Relaxed structures: amorphous In42Sn36Zn13Hf9 oxide

A learned potential made each cell by melting and quenching, and DFT then relaxed it at 0 K.

A cell of the glass, with its volume free (Hf3In16O63Sn14Zn5), relaxed in r2SCAN+rVV10:
101
Lattice="10.9131 0 0 0 10.9131 0 0 0 10.9131" pbc="T T T"
Sn 5.13 5.933 0.528
O 7.621 8.621 0.548
In 3.041 8.726 0.521
O 3.71 1.718 0.632
O 6.437 4.316 0.649
O 9.516 5.996 0.912
O 10.251 8.707 0.856
In 5.498 2.543 1.15
Sn 10.532 4.133 1.156
Hf 1.889 1.338 1.406
O 8.272 0.004 1.496
O 0.004 2.209 1.515
O 1.815 10.27 1.507
Sn 6.389 9.92 1.628
O 4.736 8.811 1.818
O 1.548 7.55 1.856
O 3.83 5.996 2.032
O 6.51 6.436 2.097
In 8.544 7.458 2.063
O 5.672 0.72 2.256
O 8.727 3.722 2.286
In 9.16 1.691 2.545
Sn 0.503 9.173 2.612
O 0.656 4.841 2.718
Zn 5.045 7.326 3.143
O 10.566 0.141 3.174
O 2.332 1.937 3.212
O 5.465 3.232 3.151
In 6.993 4.656 3.293
Sn 2.21 6.203 3.319
O 7.195 8.812 3.369
O 9.762 8.393 3.546
O 8.584 6.081 3.85
Zn 3.511 3.173 4.135
O 7.777 1.032 4.165
In 5.667 1.263 4.24
O 3.54 7.604 4.264
In 8.939 10.156 4.309
In 10.234 4.837 4.372
O 1.313 9.299 4.382
O 10.165 2.687 4.479
O 3.137 4.938 4.598
In 0.835 1.183 4.746
O 0.863 6.289 4.881
O 6.104 6.196 4.97
Sn 7.606 7.521 4.976
O 5.097 10.104 5.069
Sn 3.092 9.27 5.197
O 7.552 3.767 5.376
O 2.61 0.266 5.474
O 4.623 2.326 5.631
O 9.961 0.204 5.937
In 8.706 1.992 5.859
O 1.83 2.779 5.922
O 7.808 9.285 5.99
In 1.78 4.864 6.231
O 10.4 5.023 6.56
Sn 6.834 5.116 6.654
O 8.16 6.656 6.712
Sn 6.047 10.202 6.823
Sn 3.172 1.588 6.873
O 2.919 8.562 7.117
O 7.27 0.853 7.15
Zn 10.109 6.935 7.213
Zn 9.363 9.824 7.35
O 10.867 8.614 7.474
O 4.544 0.277 7.715
O 5.196 5.301 7.72
O 9.532 2.269 7.809
O 5.721 8.483 7.805
O 1.552 0.594 7.881
O 2.413 5.496 8.114
In 3.89 6.987 8.202
O 7.712 4.154 8.325
Sn 9.881 4.266 8.332
O 0.758 3.396 8.399
Hf 1.552 9.459 8.466
O 3.544 2.671 8.56
In 7.722 1.887 8.943
Zn 5.162 3.786 8.952
O 8.24 9.448 8.999
Sn 0.161 1.456 9.094
O 9.827 6.162 9.082
Sn 2.267 3.978 9.6
O 0.031 10.366 9.62
Hf 6.493 8.496 9.668
In 4.323 0.716 9.766
O 1.722 7.918 9.805
O 5.947 2.195 9.889
O 2.963 10.113 9.852
O 6.656 6.521 10.039
O 9.203 1.125 10.144
O 4.46 7.538 10.221
O 9.485 3.681 10.305
O 1.511 2.154 10.425
O 4.03 4.586 10.376
In 8.051 5.159 10.467
O 5.839 10.233 10.512
In 0.208 6.931 10.703
Sn 9.195 10.092 10.722
O 1.079 4.983 10.89

A cell of the glass, with its volume free (Hf4In16O63Sn13Zn5), relaxed in r2SCAN+rVV10:
101
Lattice="10.9127 0 0 0 10.9127 0 0 0 10.9127" pbc="T T T"
O 0.377 0.727 0.123
O 0.132 4.002 0.261
O 1.349 6.643 0.311
O 4.838 9.266 0.285
In 6.733 2.113 0.372
O 2.096 9.291 0.432
O 8.207 3.635 0.457
O 4.842 1.393 0.75
O 3.401 4.507 0.943
Hf 5.231 5.48 0.91
In 7.901 7.922 1.125
Sn 0.444 8.259 1.166
O 2.173 2.17 1.286
O 9.751 6.932 1.3
Zn 8.803 0.368 1.749
Sn 3.629 8.829 1.846
Sn 1.07 0.645 2.036
Sn 3.913 2.651 2.08
O 5.741 3.74 2.153
O 4.365 6.839 2.209
O 10.174 1.686 2.264
O 8.027 9.647 2.373
O 10.873 9.818 2.421
O 7.167 1.413 2.472
O 2.814 10.544 2.64
In 2.241 5.554 2.669
O 7.275 6.612 2.678
O 1.856 7.719 2.698
O 0.294 4.821 3.121
In 9.262 5.778 3.106
O 5.134 9.226 3.144
O 3.159 3.9 3.488
Sn 6.972 3.013 3.744
Zn 5.809 7.448 3.651
O 8.727 3.892 3.808
In 6.368 10.753 3.783
O 4.411 1.625 3.862
In 10.71 2.976 3.893
In 9.395 9.267 3.926
O 1.317 1.266 3.996
O 10.202 7.377 4.037
Sn 3.164 0.143 4.602
Hf 1.172 7.808 4.732
O 5.977 4.349 4.909
O 2.292 6.118 4.915
O 7.649 9.491 4.994
O 6.962 1.498 5.116
O 2.666 9.114 5.081
In 4.038 3.492 5.28
O 10.897 9.57 5.37
O 5.597 7.495 5.604
Zn 0.369 0.485 5.683
O 4.889 10.448 5.658
O 10.144 2.009 5.759
O 8.033 6.483 5.955
O 2.205 0.529 6.378
O 2.209 3.485 6.389
Sn 6.207 5.695 6.475
O 10.703 4.677 6.622
O 0.629 7.144 6.613
In 4.011 8.677 6.648
Sn 7.442 8.441 6.657
In 6.144 0.732 6.917
O 4.522 2.114 6.909
Sn 1.964 5.488 6.86
O 4.501 4.775 7.073
In 9.692 6.357 7.258
Zn 0.096 9.066 7.309
Sn 10.261 2.966 7.48
O 3.267 6.97 7.501
Sn 2.535 1.921 7.749
O 9.19 8.364 7.666
O 7.316 10.183 7.711
O 6.966 4.346 7.876
O 6.48 7.169 8.006
O 10.526 10.828 8.283
Sn 5.212 3.394 8.464
O 1.621 8.842 8.539
O 4.752 9.369 8.521
O 0.82 2.446 8.671
O 1.584 5.308 8.857
O 5.948 1.505 9.038
O 8.988 3.054 8.956
O 2.692 0.474 9.191
O 3.423 3.028 9.194
O 9.31 5.93 9.264
In 8.798 10.077 9.299
In 2.45 7.161 9.467
Hf 7.818 4.737 9.747
Hf 5.711 8.014 9.69
Sn 1.035 10.324 9.716
In 4.526 0.093 10.013
O 5.815 4.044 10.288
O 4.341 6.655 10.326
O 7.395 8.924 10.32
In 1.981 3.753 10.432
O 10.397 9.087 10.486
Zn 10.629 5.773 10.628
O 8.4 0.798 10.775
In 9.919 2.343 10.848
O 6.858 6.354 10.836

A cell of the glass, with its volume free (Hf3In16O63Sn14Zn5), relaxed in r2SCAN+rVV10:
101
Lattice="10.9497 0 0 0 10.9497 0 0 0 10.9497" pbc="T T T"
Sn 10.227 10.524 0.198
O 5.174 10.928 0.246
In 3.087 10.328 0.285
O 6.98 8.183 0.478
O 3.26 8.219 0.576
In 8.571 2.546 0.689
O 6.879 3.799 0.676
O 1.058 9.723 0.728
O 2.121 1.231 0.825
O 5.122 6.417 1.157
O 9.457 6.787 1.255
O 10.206 1.284 1.416
O 1.247 6.465 1.463
In 2.966 2.945 1.711
O 9.249 9.625 1.71
O 7.434 1.21 1.968
Sn 10.621 5.304 1.957
Sn 5.625 0.431 2.146
O 4.824 2.253 2.322
In 3.18 6.742 2.327
Sn 6.393 7.585 2.345
O 1.052 3.808 2.352
O 9.39 3.764 2.356
In 5.844 4.105 2.441
O 3.682 10.326 2.446
O 3.759 4.675 2.661
Zn 8.649 0.105 2.938
O 6.26 9.581 2.863
In 9.952 8.27 3.107
Hf 10.749 2.346 3.176
O 6.822 5.725 3.153
O 1.023 8.85 3.47
Sn 2.008 10.681 3.471
O 4.7 7.632 3.616
O 2.611 1.722 3.712
O 10.357 6.228 3.79
O 7.9 7.817 3.787
Zn 2.058 4.495 3.907
O 0.299 0.54 3.977
O 9.15 1.768 4.243
O 5.412 0.493 4.311
O 2.358 6.364 4.356
O 6.049 3.306 4.539
Sn 4.822 9.487 4.458
O 9.187 9.983 4.542
Sn 4.385 2.175 4.688
O 0.554 3.458 4.9
Sn 7.511 6.191 4.987
O 2.958 9.867 5.091
Zn 7.8 2.845 5.171
O 3.279 3.79 5.297
In 1.571 8.161 5.379
Zn 7.741 9.186 5.39
O 8.506 4.641 5.628
In 10.495 5.166 5.665
Hf 10.038 0.468 5.786
In 3.862 5.792 5.804
O 5.969 9.107 6.037
O 5.857 6.143 6.123
O 8.269 7.485 6.444
O 0.293 9.59 6.471
O 3.739 1.654 6.571
O 8.656 1.848 6.646
O 0.237 6.907 6.65
O 0.785 1.194 6.697
Hf 1.764 2.993 6.683
O 3.087 7.508 6.764
O 0.048 3.96 7.391
O 2.565 4.907 7.414
O 9.053 10.467 7.422
In 6.241 7.628 7.628
In 9.793 8.47 7.708
In 1.415 10.573 8.043
Sn 1.762 6.697 8.094
Sn 8.2 1.102 8.412
Sn 4.379 1.417 8.439
O 6.234 0.561 8.475
O 2.269 2.428 8.593
O 1.503 8.607 8.838
O 7.809 8.408 8.878
O 4.961 3.221 9.007
In 10.006 4.52 9.072
O 5.649 6.042 9.06
O 5.098 8.704 9.129
O 3.197 10.935 9.136
Zn 3.355 4.358 9.235
O 8.26 2.909 9.345
O 0.201 6.284 9.378
O 0.174 0.642 9.583
O 8.361 5.646 9.604
In 6.644 4.323 9.655
O 2.94 6.275 9.708
O 10.07 8.706 10.041
In 6.585 9.926 10.012
O 8.386 0.223 10.263
Sn 1.188 2.277 10.316
Sn 4.579 7.209 10.331
Sn 8.592 7.401 10.505
O 10.551 3.454 10.749
O 2.475 3.75 10.837
In 1.1 7.775 10.794

A cell of the glass, with its volume free (Hf3In16O63Sn14Zn5), relaxed in r2SCAN+rVV10:
101
Lattice="10.9555 0 0 0 10.9555 0 0 0 10.9555" pbc="T T T"
Sn 10.922 0.181 0.078
O 7.496 8.502 0.11
O 8.916 1.02 0.18
O 8.251 4.819 0.173
O 4.977 3.052 0.257
O 1.778 10.345 0.486
O 1.494 7.001 0.605
In 10.619 7.813 0.596
O 9.801 9.676 0.93
O 2.015 3.771 1.052
In 5.876 4.6 1.211
In 5.84 7.801 1.295
O 10.129 3.676 1.505
Sn 2.527 5.654 1.767
O 3.989 10.691 1.783
O 9.33 6.892 1.915
O 0.166 0.909 2.03
O 3.726 7.328 2.001
O 7.195 10.749 2.01
Sn 8.739 4.98 2.156
O 7.38 3.535 2.284
O 6.651 6.178 2.48
In 2.04 0.02 2.573
In 0.707 2.995 2.651
O 4.182 4.716 2.671
In 9.233 10.86 2.682
O 5.382 1.892 2.964
O 5.598 8.837 3.167
Sn 5.524 10.876 3.206
O 2.407 1.938 3.32
O 1.342 5.019 3.317
O 1.656 9.064 3.358
Sn 3.612 8.527 3.627
O 9.071 1.598 3.781
Sn 4.043 3.071 3.78
In 8.935 7.398 3.926
O 9.605 9.358 4.026
In 7.22 2.529 4.107
O 9.268 5.133 4.075
O 3.818 10.452 4.415
In 5.737 5.969 4.556
O 10.92 7.166 4.678
O 6.594 0.536 4.836
O 5.737 3.871 4.791
O 3.935 7.021 4.822
O 0.26 3.046 4.856
O 0.472 0.237 4.994
Sn 0.165 5.178 5.044
Sn 0.441 9.097 5.048
O 7.362 7.087 5.21
Zn 1.841 1.672 5.393
Sn 9.897 1.494 5.611
O 3.369 2.796 5.622
O 8.272 2.743 6.032
O 2.282 8.868 6.173
Zn 3.606 10.406 6.441
O 1.514 5.463 6.498
O 8.769 0.027 6.581
Zn 4.816 3.437 6.696
O 4.872 5.467 6.671
In 3.095 6.825 6.746
Sn 6.793 0.288 6.813
O 9.794 5.365 6.804
Zn 8.183 6.59 6.836
O 10.638 8.787 6.902
O 5.339 9.926 7.106
O 2.031 0.656 7.218
O 5.819 1.877 7.444
O 10.523 2.29 7.411
Hf 8.807 3.715 7.69
O 7.394 5.189 8.106
In 1.335 9.37 8.087
In 9.115 9.457 8.102
O 7.662 7.879 8.224
In 0.429 5.686 8.407
O 4.496 7.355 8.438
Sn 1.303 2.02 8.497
Sn 5.483 5.64 8.605
O 1.803 7.249 8.551
Zn 5.802 8.868 8.695
O 4.635 3.845 8.771
O 1.853 3.914 8.854
O 7.426 10.495 8.857
O 3.063 9.653 9.128
O 10.085 4.225 9.221
O 10.741 10.24 9.234
O 7.919 2.718 9.256
In 5.897 2.22 9.495
O 10.086 7.125 9.642
O 2.998 1.59 9.844
In 8.099 6.648 10.004
O 0.214 1.977 10.194
In 3.127 7.589 10.188
Sn 3.19 3.612 10.375
O 5.665 0.424 10.532
O 6.078 6.139 10.511
Hf 9.378 3.051 10.677
O 4.782 8.846 10.74
Sn 3.712 10.718 10.707
O 3.572 5.569 10.854
Hf 7.477 10.512 10.951

A cell of the glass, with its volume free (Hf4In16O63Sn13Zn5), relaxed in r2SCAN+rVV10:
101
Lattice="10.771 0 0 0 10.771 0 0 0 10.771" pbc="T T T"
In 5.57 9.382 0.205
Sn 8.699 8.085 0.517
O 0.505 1.64 0.638
O 2.87 2.889 0.623
O 7.3 0.623 0.736
In 2.761 0.754 0.717
O 3.994 7.988 0.7
O 9.634 9.924 0.705
In 1.71 4.695 1.148
O 6.401 6.127 1.099
O 1.774 9.629 1.056
Sn 9.723 2.899 1.184
O 7.961 3.857 1.215
In 6.212 2.383 1.355
Zn 4.619 5.576 1.629
O 7.087 8.95 1.632
O 4.561 1.055 1.87
O 9.255 6.798 1.882
O 1.439 6.587 2.224
Hf 2.837 8.157 2.33
In 0.253 10.559 2.365
O 5.158 3.88 2.455
O 0.113 3.88 2.563
O 9.516 1.358 2.653
Hf 7.864 10.6 2.682
In 7.627 5.851 2.794
O 1.851 1.171 2.92
In 3.521 2.618 2.896
Zn 10.584 7.699 3.042
O 6.875 1.543 3.215
O 4.149 6.709 3.312
O 4.018 9.482 3.324
O 2.55 4.387 3.353
O 9.35 9.396 3.37
O 1.293 9.012 3.518
Zn 5.174 0.345 3.626
Zn 0.806 5.421 3.884
In 0.291 2.394 4.045
O 8.316 4.41 4.083
O 7.165 7.246 4.291
O 6.596 9.985 4.412
Zn 7.009 3.017 4.488
O 9.933 6.674 4.616
O 3.84 1.403 4.716
In 5.301 8.158 4.71
In 2.467 10.457 4.745
Sn 3.75 5.307 4.776
O 0.496 0.648 5.042
O 5.388 4.068 5.14
In 8.723 8.461 5.261
O 0.142 4.01 5.416
O 1.916 6.183 5.447
O 3.348 8.604 5.651
Hf 9.207 5.209 5.774
O 6.398 1.79 5.949
O 2.978 3.759 6.006
O 8.768 10.604 5.953
O 4.89 6.455 6.081
Sn 4.486 2.308 6.435
O 10.716 8.642 6.427
O 7.827 3.834 6.484
Sn 6.811 10.723 6.521
Hf 1.876 7.959 6.741
O 7.043 8.738 6.744
Sn 10.596 10.717 6.819
Sn 6.167 5.076 6.852
O 1.902 10.316 6.895
O 4.818 10.682 6.888
Sn 1.522 4.681 6.997
O 7.842 6.35 6.977
O 10.5 5.494 7.441
O 10.42 1.933 7.602
O 5.136 3.678 7.797
In 8.362 2.595 8.013
O 2.392 6.299 7.957
O 3.474 1.802 8.1
O 7.418 0.791 8.346
Sn 3.432 10.563 8.343
Sn 6.951 7.656 8.413
O 1.722 3.662 8.747
O 2.456 8.682 8.73
O 5.84 5.923 8.819
O 10.066 10.236 8.76
O 5.208 8.456 9.024
O 8.378 4.339 9.094
Sn 0.577 2.147 9.43
In 10.002 5.717 9.419
O 1.749 0.476 9.512
In 3.829 3.443 9.526
In 3.729 7.03 9.483
O 7.612 9.116 9.779
Sn 8.518 0.148 9.938
O 8.101 6.687 9.903
O 9.254 2.031 10.021
In 0.786 9.32 9.964
O 4.303 0.02 10.165
O 5.769 3.338 10.345
O 10.513 7.565 10.258
Sn 6.972 4.926 10.356
O 0.022 4.233 10.68
O 3.433 5.359 10.74

A cell of the glass, with its volume free (Hf3In16O63Sn14Zn5), relaxed in r2SCAN+rVV10:
101
Lattice="10.8734 0 0 0 10.8734 0 0 0 10.8734" pbc="T T T"
O 2.376 9.459 0.033
O 0.672 7.38 0.146
In 7.9 3.196 0.157
Sn 6.421 0.001 0.501
Sn 2.888 0.487 0.473
In 2.338 6.102 0.624
O 2.762 2.477 0.891
In 5.396 6.345 0.883
O 8.438 0.618 0.959
O 6.141 2.002 0.957
O 4.149 4.651 1.038
Sn 0.531 9.159 0.991
O 10.217 2.661 1.171
Zn 8.095 8.157 1.247
O 4.581 10.605 1.43
O 9.4 6.399 1.533
O 1.123 0.159 1.62
O 7.094 4.324 1.699
O 3.722 7.325 1.721
O 9.573 9.175 2.01
O 6.775 7.034 2.218
O 6.853 10.066 2.432
In 2.928 3.691 2.59
O 1.79 5.631 2.683
O 1.164 8.441 2.81
In 6.27 2.763 2.943
Sn 8.66 10.772 2.928
Sn 7.976 5.619 2.962
Sn 10.385 2.71 3.18
In 10.682 6.677 3.306
O 8.341 2.066 3.412
Hf 5.097 10.212 3.549
O 10.455 0.648 3.599
O 3.38 0.687 3.587
O 9.685 4.587 3.604
Sn 2.807 7.226 3.551
O 1.409 3.039 3.831
In 1.63 10.483 3.774
O 4.45 3.44 4.024
O 5.927 1.067 4.103
O 3.4 9.041 4.168
O 8.734 6.981 4.3
O 6.928 4.489 4.414
O 4.198 6.55 4.82
O 6.209 8.769 4.837
O 8.791 9.921 4.821
O 1.101 7.001 4.927
Zn 5.15 4.968 5.132
In 4.246 1.594 5.289
O 10.291 2.587 5.412
In 8.264 3.206 5.373
O 1.01 0.087 5.727
Hf 7.96 8.206 5.741
Sn 9.893 0.479 5.766
In 1.299 3.371 5.974
In 4.505 8.366 6.031
O 4.606 10.483 6.095
O 8.137 1.305 6.278
O 9.85 7.983 6.633
O 2.88 2.219 6.72
O 1.908 5.172 6.755
Sn 0.707 6.922 6.896
O 5.028 4.817 7.144
O 5.563 1.762 7.159
O 7.012 6.972 7.205
O 2.984 7.469 7.19
O 8.184 3.843 7.329
O 7.922 9.38 7.696
O 10.231 0.087 7.752
In 1.374 0.805 7.773
O 0.607 2.867 8.001
Zn 4.444 2.988 7.996
Sn 3.419 5.649 8.005
Hf 4.817 0.054 8.124
In 7.488 1.79 8.185
O 2.88 10.412 8.18
Zn 9.866 3.908 8.345
O 10.678 5.76 8.341
O 0.829 8.356 8.338
In 6.924 5.126 8.375
O 5.064 8.887 8.352
Sn 9.834 9.095 8.441
Sn 6.867 8.171 8.982
In 2.777 8.577 9.092
O 3.358 3.984 9.187
O 6.529 0.284 9.354
O 6.329 3.343 9.446
O 9.069 2.111 9.582
O 3.3 6.66 9.725
O 8.898 7.693 9.651
O 4.068 1.205 9.801
O 6.14 6.444 9.807
In 1.589 3.211 9.946
O 8.702 4.795 9.885
O 1.185 1.17 9.994
Sn 10.106 6.137 10.345
O 10.307 9.964 10.299
Sn 10.195 1.015 10.847
Zn 4.703 3.027 10.75
O 0.781 4.82 10.848
O 6.772 8.933 10.864
